Relaxed surfaces of FeCo3Si4Ce4 (P-42m)

Miller indices refer to the conventional cell with roughly a = 5.6 Å, c = 6.8 Å. A slab's termination, or an adsorbate's site, needn't be the most stable one. Unless it was free, the lattice is the bulk crystal's, which may come from another functional.

A (001) slab (8 Ce, 6 Co, 2 Fe and 8 Si atoms, net moment 5.4 μB), relaxed in r2SCAN:
24
Lattice="5.7065 0 0 0 5.7065 0 0 0 26.7841" pbc="T T F"
Ce 1.435 1.435 7.82
Ce 4.272 4.272 7.82
Si 4.284 1.423 8.81
Si 1.423 4.284 8.81
Fe 0 0 9.969
Co 2.853 0 9.967
Co 0 2.853 9.967
Co 2.853 2.853 9.965
Si 1.425 1.425 11.14
Si 4.281 4.281 11.14
Ce 4.272 1.434 12.154
Ce 1.434 4.272 12.154
Ce 1.434 1.434 14.63
Ce 4.272 4.272 14.63
Si 4.281 1.425 15.644
Si 1.425 4.281 15.644
Fe 0 0 16.815
Co 2.853 0 16.817
Co 0 2.853 16.817
Co 2.853 2.853 16.819
Si 1.423 1.423 17.974
Si 4.284 4.284 17.974
Ce 4.272 1.435 18.964
Ce 1.435 4.272 18.964
